Relaxed structures from a DFT study of the CsCl-type IrAl(110) / 7 atomic planes of Ta-terminated rock-salt TaN(111) / CsCl-type IrAl(110) junction

They can include metastable forms and reference structures, such as a clean host or a free molecule. Learned potentials proposed many of the starting structures, and made any amorphous part.

The stack (Al80Ir80N36Ta48), relaxed in r2SCAN under constraints:
244
Lattice="6.064 0 0 0 16.6742 0 0 0 43" pbc="T T F"
Al 1.516 0 6.5
Al 4.548 0 6.5
Ir 0 2.084 6.5
Ir 3.032 2.084 6.5
Al 1.516 4.169 6.5
Al 4.548 4.169 6.5
Ir 0 6.253 6.5
Ir 3.032 6.253 6.5
Al 1.516 8.337 6.5
Al 4.548 8.337 6.5
Ir 0 10.421 6.5
Ir 3.032 10.421 6.5
Al 1.516 12.506 6.5
Al 4.548 12.506 6.5
Ir 0 14.59 6.5
Ir 3.032 14.59 6.5
Ir 0 0 8.615
Ir 3.032 0 8.615
Al 1.516 2.084 8.615
Al 4.548 2.084 8.615
Ir 0 4.169 8.615
Ir 3.032 4.169 8.615
Al 1.516 6.253 8.615
Al 4.548 6.253 8.615
Ir 0 8.337 8.615
Ir 3.032 8.337 8.615
Al 1.516 10.421 8.615
Al 4.548 10.421 8.615
Ir 0 12.506 8.615
Ir 3.032 12.506 8.615
Al 1.516 14.59 8.615
Al 4.548 14.59 8.615
Al 1.533 0.003 10.72
Al 4.565 0.003 10.721
Ir 0.01 2.083 10.749
Ir 3.042 2.083 10.75
Al 1.515 4.159 10.722
Al 4.547 4.159 10.722
Ir 3.016 6.237 10.719
Ir 6.049 6.237 10.719
Al 1.495 8.342 10.669
Al 4.527 8.342 10.671
Ir 3.026 10.444 10.728
Ir 6.058 10.444 10.729
Al 1.523 12.508 10.726
Al 4.555 12.508 10.726
Ir 0.016 14.585 10.745
Ir 3.048 14.584 10.746
Ir 2.973 8.347 12.74
Ir 6.009 8.346 12.74
Ir 0.044 0.002 12.843
Ir 3.074 0.002 12.843
Al 1.467 6.246 12.843
Al 4.5 6.246 12.84
Al 1.546 2.089 12.908
Al 4.578 2.089 12.908
Ir 0 4.166 12.858
Ir 3.031 4.166 12.859
Al 1.498 10.425 12.878
Al 4.531 10.425 12.877
Ir 0.021 12.499 12.88
Ir 3.053 12.497 12.882
Al 1.559 14.59 12.867
Al 4.591 14.59 12.868
Al 1.412 8.305 14.783
Al 4.443 8.307 14.762
Ir 2.926 6.305 14.946
Al 1.605 0.012 15.023
Al 4.638 0.012 15.016
Al 1.524 4.215 15.014
Al 4.566 4.21 15.012
Ir 5.953 6.309 14.953
Ir 2.998 10.344 15.038
Ir 6.032 10.341 15.036
Al 1.585 12.486 15.044
Al 4.619 12.484 15.045
Ir 0.1 14.602 15
Ir 3.132 14.604 15
Ir 0.075 2.075 15.058
Ir 3.106 2.075 15.057
Ta 0.249 5.411 17.326
Ta 3.266 5.36 17.306
Ta 0.222 11.448 17.342
Ta 3.27 11.451 17.34
Ta 1.667 14.303 17.298
Ta 4.695 14.308 17.279
Ta 0.135 0.137 17.363
Ta 3.18 0.128 17.36
Ta 1.679 2.763 17.374
Ta 4.709 2.78 17.379
Ta 1.988 8.544 17.412
Ta 4.946 8.539 17.38
N 3.399 7.214 18.347
N 0.361 7.271 18.359
N 1.756 10.585 18.549
N 0.171 13.269 18.49
N 0.174 1.922 18.638
N 3.204 1.91 18.629
N 4.785 10.599 18.57
N 3.266 13.243 18.555
N 1.797 4.807 18.808
N 4.827 4.773 18.784
N 4.71 15.999 18.787
N 1.676 16.057 18.751
Ta 0.239 9.389 19.605
Ta 3.278 9.484 19.666
Ta 4.875 6.846 19.886
Ta 1.87 6.851 19.896
Ta 1.703 12.405 19.901
Ta 0.259 14.944 19.921
Ta 3.097 14.941 19.919
Ta 3.299 3.745 19.973
Ta 0.286 3.761 19.966
Ta 4.871 12.471 20.014
Ta 4.726 1.331 20.063
Ta 1.698 1.377 20.072
N 0.24 11.11 20.791
N 3.275 11.334 20.977
N 0.194 0.182 21.117
N 3.22 0.181 21.116
N 0.299 5.744 21.131
N 3.336 5.738 21.141
N 1.761 8.912 21.142
N 4.787 8.888 21.129
N 4.721 14.419 21.269
N 4.816 3.252 21.424
N 1.784 3.272 21.455
N 1.681 14.657 21.484
Ta 0.232 7.741 22.176
Ta 3.255 7.749 22.174
Ta 3.143 13.33 22.234
Ta 1.675 10.843 22.375
Ta 4.878 10.853 22.387
Ta 0.241 13.397 22.372
Ta 0.244 2.117 22.568
Ta 3.286 2.116 22.568
Ta 1.727 16.347 22.643
Ta 4.754 16.296 22.591
Ta 1.77 5.177 22.683
Ta 4.811 5.191 22.682
N 1.769 7.288 23.619
N 4.802 7.285 23.615
N 0.237 9.795 23.595
N 3.264 9.849 23.563
N 0.246 3.952 23.666
N 3.302 3.962 23.672
N 1.748 12.529 23.717
N 4.707 12.566 23.653
N 3.248 15.146 23.723
N 0.196 15.164 23.752
N 4.786 1.552 24.024
N 1.758 1.621 24.057
Ta 0.26 6.471 24.888
Ta 3.294 6.469 24.886
Ta 0.227 0.373 24.991
Ta 3.251 0.371 24.994
Ta 1.748 9.028 24.981
Ta 4.773 9.026 24.977
Ta 0.209 11.604 24.976
Ta 3.253 11.593 24.984
Ta 1.737 14.231 25.02
Ta 4.762 14.209 25.026
Ta 1.767 3.548 25.084
Ta 4.802 3.548 25.092
Al 1.749 7.41 27.246
Al 4.772 7.412 27.245
Ir 0.228 5.276 27.276
Ir 3.261 5.275 27.276
Ir 0.224 9.597 27.277
Ir 3.256 9.616 27.281
Al 1.729 11.669 27.312
Al 4.771 11.673 27.319
Ir 0.22 13.767 27.318
Ir 3.246 13.77 27.312
Al 1.736 15.919 27.283
Al 4.771 15.916 27.281
Ir 0.22 1.342 27.396
Ir 3.253 1.339 27.394
Al 1.737 3.313 27.704
Al 4.768 3.314 27.707
Ir 0.225 7.486 29.425
Ir 3.256 7.486 29.424
Al 1.74 9.577 29.417
Al 4.771 9.577 29.417
Al 1.737 1.227 29.512
Al 4.769 1.227 29.513
Al 1.739 5.429 29.459
Al 4.772 5.43 29.46
Ir 0.222 11.669 29.498
Ir 3.253 11.67 29.5
Al 1.738 13.752 29.455
Al 4.767 13.752 29.453
Ir 0.221 15.835 29.47
Ir 3.253 15.835 29.469
Ir 0.222 3.336 29.662
Ir 3.253 3.336 29.661
Ir 0.222 1.219 31.633
Ir 3.254 1.219 31.633
Ir 0.223 5.444 31.618
Ir 3.255 5.444 31.618
Al 1.738 7.505 31.6
Al 4.771 7.505 31.6
Ir 0.222 9.571 31.578
Ir 3.254 9.57 31.578
Al 1.738 11.659 31.617
Al 4.769 11.659 31.616
Ir 0.221 13.749 31.596
Ir 3.253 13.751 31.596
Al 1.737 15.821 31.618
Al 4.769 15.821 31.618
Al 1.738 3.335 31.703
Al 4.77 3.335 31.702
Al 1.738 1.242 33.729
Al 4.77 1.242 33.729
Ir 0.222 3.327 33.729
Ir 3.254 3.327 33.729
Al 1.738 5.411 33.729
Al 4.77 5.411 33.729
Ir 0.222 7.495 33.729
Ir 3.254 7.495 33.729
Al 1.738 9.579 33.729
Al 4.77 9.579 33.729
Ir 0.222 11.664 33.729
Ir 3.254 11.664 33.729
Al 1.738 13.748 33.729
Al 4.77 13.748 33.729
Ir 0.222 15.832 33.729
Ir 3.254 15.832 33.729
Ir 0.222 1.242 35.844
Ir 3.254 1.242 35.844
Al 1.738 3.327 35.844
Al 4.77 3.327 35.844
Ir 0.222 5.411 35.844
Ir 3.254 5.411 35.844
Al 1.738 7.495 35.844
Al 4.77 7.495 35.844
Ir 0.222 9.579 35.844
Ir 3.254 9.579 35.844
Al 1.738 11.664 35.844
Al 4.77 11.664 35.844
Ir 0.222 13.748 35.844
Ir 3.254 13.748 35.844
Al 1.738 15.832 35.844
Al 4.77 15.832 35.844

The stack (Al80Ir80N36Ta48), relaxed in r2SCAN under constraints:
244
Lattice="6.064 0 0 0 16.6742 0 0 0 43" pbc="T T F"
Al 1.516 0 6.5
Al 4.548 0 6.5
Ir 0 2.084 6.5
Ir 3.032 2.084 6.5
Al 1.516 4.169 6.5
Al 4.548 4.169 6.5
Ir 0 6.253 6.5
Ir 3.032 6.253 6.5
Al 1.516 8.337 6.5
Al 4.548 8.337 6.5
Ir 0 10.421 6.5
Ir 3.032 10.421 6.5
Al 1.516 12.506 6.5
Al 4.548 12.506 6.5
Ir 0 14.59 6.5
Ir 3.032 14.59 6.5
Ir 0 0 8.615
Ir 3.032 0 8.615
Al 1.516 2.084 8.615
Al 4.548 2.084 8.615
Ir 0 4.169 8.615
Ir 3.032 4.169 8.615
Al 1.516 6.253 8.615
Al 4.548 6.253 8.615
Ir 0 8.337 8.615
Ir 3.032 8.337 8.615
Al 1.516 10.421 8.615
Al 4.548 10.421 8.615
Ir 0 12.506 8.615
Ir 3.032 12.506 8.615
Al 1.516 14.59 8.615
Al 4.548 14.59 8.615
Al 1.516 0.003 10.635
Al 4.548 0.003 10.635
Ir 0 2.119 10.72
Ir 3.032 2.119 10.72
Al 1.516 4.184 10.738
Al 4.548 4.184 10.738
Al 1.516 8.336 10.732
Al 4.548 8.336 10.732
Al 1.516 12.495 10.732
Al 4.548 12.495 10.732
Ir 0 14.561 10.713
Ir 3.032 14.561 10.713
Ir 0 6.251 10.766
Ir 3.032 6.251 10.766
Ir 0 10.426 10.751
Ir 3.032 10.426 10.751
Ir 0 0.001 12.669
Ir 3.032 0.001 12.669
Al 1.516 14.568 12.847
Al 4.548 14.568 12.847
Al 1.516 2.106 12.865
Al 4.548 2.106 12.865
Ir 0 4.17 12.908
Ir 3.032 4.17 12.908
Al 1.516 6.262 12.927
Al 4.548 6.262 12.927
Ir 0 8.35 12.856
Ir 3.032 8.35 12.856
Al 1.516 10.428 12.895
Al 4.548 10.428 12.895
Ir 0 12.509 12.89
Ir 3.032 12.509 12.89
Al 1.516 16.667 14.609
Al 4.548 16.667 14.609
Ir 0 1.963 15.021
Ir 3.032 1.963 15.021
Ir 3.031 10.45 15.041
Ir 6.063 10.45 15.041
Ir 3.031 14.692 14.982
Ir 6.063 14.692 14.982
Al 1.516 4.103 15.072
Al 4.548 4.103 15.072
Ir 0.001 6.294 15.069
Ir 3.033 6.294 15.069
Al 1.516 8.358 15.058
Al 4.548 8.358 15.058
Al 1.515 12.594 15.092
Al 4.547 12.594 15.092
Ta 1.513 0.101 17.195
Ta 4.545 0.101 17.195
Ta 1.516 10.813 17.332
Ta 4.548 10.813 17.332
Ta 3.031 3.146 17.395
Ta 6.063 3.146 17.395
Ta 1.515 5.708 17.372
Ta 4.547 5.708 17.372
Ta 0 8.264 17.412
Ta 3.032 8.264 17.412
Ta 3.029 13.641 17.399
Ta 6.061 13.641 17.399
N 1.513 14.874 18.321
N 4.545 14.874 18.321
N 3.028 0.532 18.622
N 6.06 0.533 18.622
N 3.031 11.747 18.638
N 6.063 11.747 18.638
N 1.515 3.929 18.682
N 4.547 3.929 18.682
N 1.515 9.198 18.738
N 4.547 9.198 18.738
N 3.031 6.446 18.819
N 6.063 6.446 18.819
Ta 1.512 1.815 19.497
Ta 4.544 1.815 19.497
Ta 1.515 12.906 19.761
Ta 4.547 12.906 19.761
Ta 3.03 15.452 19.786
Ta 6.062 15.452 19.786
Ta 1.515 7.467 19.991
Ta 4.547 7.467 19.991
Ta 0.002 4.466 20.119
Ta 3.034 4.466 20.119
Ta 3.03 9.948 20.166
Ta 6.063 9.948 20.166
N 1.513 16.616 20.875
N 4.545 16.616 20.875
N 3.027 2.347 21.036
N 6.059 2.347 21.036
N 1.514 11.185 21.04
N 4.546 11.185 21.04
N 1.517 5.556 21.277
N 4.549 5.556 21.277
N 3.03 13.392 21.272
N 6.062 13.392 21.272
N 3.031 7.962 21.437
N 6.063 7.961 21.437
Ta 1.514 14.63 22.146
Ta 4.546 14.629 22.146
Ta 1.51 3.437 22.193
Ta 4.542 3.437 22.193
Ta 3.029 0.436 22.321
Ta 6.061 0.436 22.321
Ta 1.514 9.125 22.526
Ta 4.546 9.126 22.526
Ta 3.029 11.671 22.551
Ta 6.061 11.671 22.551
Ta 0 6.088 22.815
Ta 3.032 6.088 22.815
N 1.513 1.457 23.494
N 4.545 1.457 23.494
N 3.03 3.974 23.63
N 6.062 3.974 23.63
N 3.029 15.38 23.575
N 6.061 15.38 23.575
N 1.516 7.371 23.69
N 4.548 7.371 23.69
N 1.513 12.83 23.674
N 4.545 12.83 23.674
N 3.031 9.704 23.992
N 6.063 9.704 23.992
Ta 3.029 2.195 24.941
Ta 6.061 2.195 24.941
Ta 1.514 4.757 24.918
Ta 4.546 4.757 24.918
Ta 1.515 10.936 24.913
Ta 4.547 10.936 24.913
Ta 1.512 16.313 24.9
Ta 4.544 16.313 24.9
Ta 3.028 13.764 24.981
Ta 6.06 13.764 24.981
Ta 0 7.803 25.117
Ta 3.032 7.803 25.117
Ir 1.511 1.608 27.244
Ir 4.543 1.608 27.244
Al 3.028 3.8 27.24
Al 6.06 3.8 27.24
Al 3.029 11.983 27.221
Al 6.061 11.983 27.221
Ir 1.512 5.94 27.292
Ir 4.544 5.94 27.292
Ir 1.513 9.885 27.33
Ir 4.545 9.885 27.33
Ir 1.513 14.127 27.271
Ir 4.545 14.127 27.271
Al 3.028 16.219 27.255
Al 6.06 16.219 27.255
Al 3.028 7.91 27.703
Al 6.06 7.91 27.703
Al 3.028 1.641 29.385
Al 6.06 1.641 29.385
Ir 1.512 3.733 29.404
Ir 4.544 3.733 29.404
Al 3.028 5.796 29.448
Al 6.06 5.796 29.448
Ir 1.513 12.068 29.423
Ir 4.545 12.068 29.423
Al 3.028 14.149 29.418
Al 6.06 14.149 29.418
Al 3.028 10.009 29.466
Al 6.06 10.009 29.466
Ir 1.512 16.227 29.457
Ir 4.544 16.227 29.457
Ir 1.512 7.901 29.643
Ir 4.544 7.901 29.643
Ir 1.512 1.651 31.547
Ir 4.544 1.651 31.547
Al 3.028 3.718 31.575
Al 6.06 3.718 31.575
Ir 1.512 5.783 31.592
Ir 4.544 5.783 31.592
Ir 1.512 10.015 31.599
Ir 4.544 10.015 31.599
Al 3.028 12.081 31.581
Al 6.06 12.081 31.581
Ir 1.512 14.15 31.561
Ir 4.544 14.15 31.561
Al 3.028 16.24 31.58
Al 6.06 16.24 31.58
Al 3.028 7.899 31.678
Al 6.06 7.899 31.678
Al 3.028 1.648 33.698
Al 6.06 1.648 33.698
Ir 1.512 3.733 33.698
Ir 4.544 3.733 33.698
Al 3.028 5.817 33.698
Al 6.06 5.817 33.698
Ir 1.512 7.901 33.698
Ir 4.544 7.901 33.698
Al 3.028 9.985 33.698
Al 6.06 9.985 33.698
Ir 1.512 12.07 33.698
Ir 4.544 12.07 33.698
Al 3.028 14.154 33.698
Al 6.06 14.154 33.698
Ir 1.512 16.238 33.698
Ir 4.544 16.238 33.698
Ir 1.512 1.648 35.813
Ir 4.544 1.648 35.813
Al 3.028 3.733 35.813
Al 6.06 3.733 35.813
Ir 1.512 5.817 35.813
Ir 4.544 5.817 35.813
Al 3.028 7.901 35.813
Al 6.06 7.901 35.813
Ir 1.512 9.985 35.813
Ir 4.544 9.985 35.813
Al 3.028 12.07 35.813
Al 6.06 12.07 35.813
Ir 1.512 14.154 35.813
Ir 4.544 14.154 35.813
Al 3.028 16.238 35.813
Al 6.06 16.238 35.813

The stack (Al79Ir79N36Ta48), relaxed in r2SCAN under constraints:
242
Lattice="6.064 0 0 0 16.6742 0 0 0 43" pbc="T T F"
Al 1.516 0 6.5
Al 4.548 0 6.5
Ir 0 2.084 6.5
Ir 3.032 2.084 6.5
Al 1.516 4.169 6.5
Al 4.548 4.169 6.5
Ir 0 6.253 6.5
Ir 3.032 6.253 6.5
Al 1.516 8.337 6.5
Al 4.548 8.337 6.5
Ir 0 10.421 6.5
Ir 3.032 10.421 6.5
Al 1.516 12.506 6.5
Al 4.548 12.506 6.5
Ir 0 14.59 6.5
Ir 3.032 14.59 6.5
Ir 0 0 8.615
Ir 3.032 0 8.615
Al 1.516 2.084 8.615
Al 4.548 2.084 8.615
Ir 0 4.169 8.615
Ir 3.032 4.169 8.615
Al 1.516 6.253 8.615
Al 4.548 6.253 8.615
Ir 0 8.337 8.615
Ir 3.032 8.337 8.615
Al 1.516 10.421 8.615
Al 4.548 10.421 8.615
Ir 0 12.506 8.615
Ir 3.032 12.506 8.615
Al 1.516 14.59 8.615
Al 4.548 14.59 8.615
Ir 3.025 2.063 10.722
Ir 6.057 2.063 10.722
Al 1.495 4.17 10.664
Al 4.527 4.17 10.664
Ir 3.018 6.275 10.721
Ir 6.05 6.275 10.721
Al 1.516 8.348 10.729
Al 4.548 8.348 10.729
Al 1.533 12.498 10.724
Al 4.565 12.498 10.724
Ir 0.015 14.591 10.745
Ir 3.047 14.591 10.745
Al 1.522 16.669 10.722
Al 4.554 16.669 10.722
Ir 0.011 10.42 10.757
Ir 3.043 10.42 10.757
Ir 2.974 4.169 12.726
Ir 6.006 4.169 12.726
Ir 0.044 12.501 12.849
Ir 3.076 12.501 12.85
Ir 0.018 0.005 12.871
Ir 3.05 0.005 12.871
Al 1.494 2.084 12.859
Al 4.526 2.084 12.858
Al 1.472 6.264 12.854
Al 4.505 6.264 12.854
Ir 0.003 8.336 12.876
Ir 3.035 8.336 12.876
Al 1.548 10.413 12.924
Al 4.58 10.413 12.924
Al 1.557 14.587 12.865
Al 4.589 14.587 12.865
Al 1.415 4.198 14.747
Al 4.447 4.198 14.744
Al 1.578 0.035 15.029
Al 4.611 0.035 15.029
Ir 2.986 2.177 14.997
Ir 6.017 2.178 14.997
Ir 2.936 6.188 14.976
Ir 5.967 6.187 14.979
Al 1.529 8.283 15.042
Al 4.563 8.283 15.041
Al 1.606 12.493 15.026
Al 4.638 12.493 15.026
Ir 0.096 14.583 15
Ir 3.128 14.583 15
Ir 0.077 10.429 15.077
Ir 3.109 10.428 15.078
Ta 0.212 1.101 17.306
Ta 3.244 1.098 17.305
Ta 1.662 14.898 17.269
Ta 4.694 14.899 17.27
Ta 1.913 4.003 17.388
Ta 4.942 4.005 17.384
Ta 0.231 7.108 17.364
Ta 3.261 7.114 17.36
Ta 1.684 9.713 17.4
Ta 4.716 9.713 17.4
Ta 0.145 12.348 17.375
Ta 3.177 12.349 17.374
N 0.334 5.237 18.39
N 3.366 5.247 18.383
N 0.181 15.987 18.446
N 3.211 15.989 18.448
N 1.735 1.928 18.538
N 4.765 1.926 18.539
N 0.184 10.553 18.699
N 3.216 10.552 18.697
N 1.683 13.164 18.736
N 4.716 13.163 18.735
N 1.779 7.74 18.862
N 4.811 7.74 18.861
Ta 0.223 3.063 19.629
Ta 3.256 3.062 19.634
Ta 1.727 0.028 19.903
Ta 4.762 0.031 19.901
Ta 1.815 5.589 19.936
Ta 4.841 5.587 19.936
Ta 0.182 14.248 19.87
Ta 3.218 14.247 19.869
Ta 0.256 8.752 20.082
Ta 3.289 8.754 20.086
Ta 1.703 11.203 20.102
Ta 4.733 11.202 20.103
N 0.205 1.302 20.787
N 3.236 1.296 20.791
N 0.193 12.428 21.035
N 3.225 12.431 21.026
N 1.739 3.601 21.131
N 4.773 3.597 21.133
N 0.278 6.575 21.144
N 3.31 6.579 21.137
N 1.704 14.617 21.37
N 4.738 14.61 21.376
N 1.769 8.838 21.658
N 4.804 8.838 21.658
Ta 1.728 1.503 22.335
Ta 4.762 1.503 22.334
Ta 3.253 4.613 22.342
Ta 0.218 4.594 22.351
Ta 0.198 15.741 22.374
Ta 3.232 15.751 22.368
Ta 0.25 10.07 22.601
Ta 3.281 10.065 22.622
Ta 1.721 12.766 22.56
Ta 4.741 12.763 22.563
Ta 1.76 7.027 22.684
Ta 4.788 7.026 22.682
N 0.215 2.524 23.53
N 3.248 2.522 23.533
N 3.234 13.929 23.643
N 0.204 13.908 23.658
N 1.764 5.029 23.827
N 4.756 5.031 23.83
N 1.72 16.46 23.793
N 4.751 16.461 23.795
N 0.245 7.97 23.887
N 3.279 8.015 23.894
N 1.746 10.417 24.151
N 4.795 10.421 24.15
Ta 0.23 11.812 24.883
Ta 3.259 11.792 24.938
Ta 1.726 14.608 24.94
Ta 4.752 14.606 24.94
Ta 0.209 0.752 25.023
Ta 3.241 0.754 25.022
Ta 1.735 3.242 24.984
Ta 4.772 3.246 24.985
Ta 0.239 5.866 25.059
Ta 3.265 5.921 25.144
Ta 1.743 8.663 25.319
Ta 4.808 8.662 25.315
Ir 1.74 13.04 27.125
Ir 4.76 13.038 27.124
Ir 3.303 7.604 27.196
Ir 1.727 0.697 27.293
Ir 4.764 0.696 27.292
Al 3.248 2.844 27.31
Al 0.22 2.877 27.31
Ir 1.751 4.981 27.292
Ir 4.744 4.977 27.296
Al 3.258 10.427 27.334
Al 0.213 15.221 27.256
Al 3.246 15.239 27.257
Al 0.204 7.158 27.449
Al 0.226 10.807 27.393
Al 0.218 13.091 29.318
Al 3.251 13.086 29.305
Al 0.216 0.642 29.419
Al 3.248 0.64 29.42
Ir 1.734 2.743 29.45
Ir 4.764 2.744 29.448
Al 0.219 4.845 29.422
Al 3.247 4.86 29.413
Ir 1.744 11.016 29.415
Ir 4.761 11.015 29.414
Ir 1.733 15.203 29.391
Ir 4.765 15.202 29.391
Ir 1.725 6.9 29.509
Ir 4.771 6.895 29.519
Al 3.249 8.92 29.464
Al 0.219 8.964 29.515
Ir 1.733 0.621 31.534
Ir 4.765 0.622 31.534
Ir 1.735 13.146 31.518
Ir 4.766 13.146 31.518
Al 0.218 15.21 31.546
Al 3.25 15.209 31.545
Al 0.217 2.715 31.568
Al 3.25 2.718 31.567
Ir 1.734 4.785 31.57
Ir 4.768 4.785 31.571
Al 0.22 6.882 31.579
Al 3.249 6.88 31.587
Ir 1.74 8.983 31.584
Ir 4.761 8.982 31.585
Al 0.219 11.07 31.551
Al 3.252 11.07 31.554
Al 0.218 0.633 33.667
Al 3.25 0.633 33.667
Ir 1.734 2.717 33.667
Ir 4.766 2.717 33.667
Al 0.218 4.801 33.667
Al 3.25 4.801 33.667
Ir 1.734 6.886 33.667
Ir 4.766 6.886 33.667
Al 0.218 8.97 33.667
Al 3.25 8.97 33.667
Ir 1.734 11.054 33.667
Ir 4.766 11.054 33.667
Al 0.218 13.139 33.667
Al 3.25 13.139 33.667
Ir 1.734 15.223 33.667
Ir 4.766 15.223 33.667
Ir 1.734 0.633 35.781
Ir 4.766 0.633 35.781
Al 0.218 2.717 35.781
Al 3.25 2.717 35.781
Ir 1.734 4.801 35.781
Ir 4.766 4.801 35.781
Al 0.218 6.886 35.781
Al 3.25 6.886 35.781
Ir 1.734 8.97 35.781
Ir 4.766 8.97 35.781
Al 0.218 11.054 35.781
Al 3.25 11.054 35.781
Ir 1.734 13.139 35.781
Ir 4.766 13.139 35.781
Al 0.218 15.223 35.781
Al 3.25 15.223 35.781
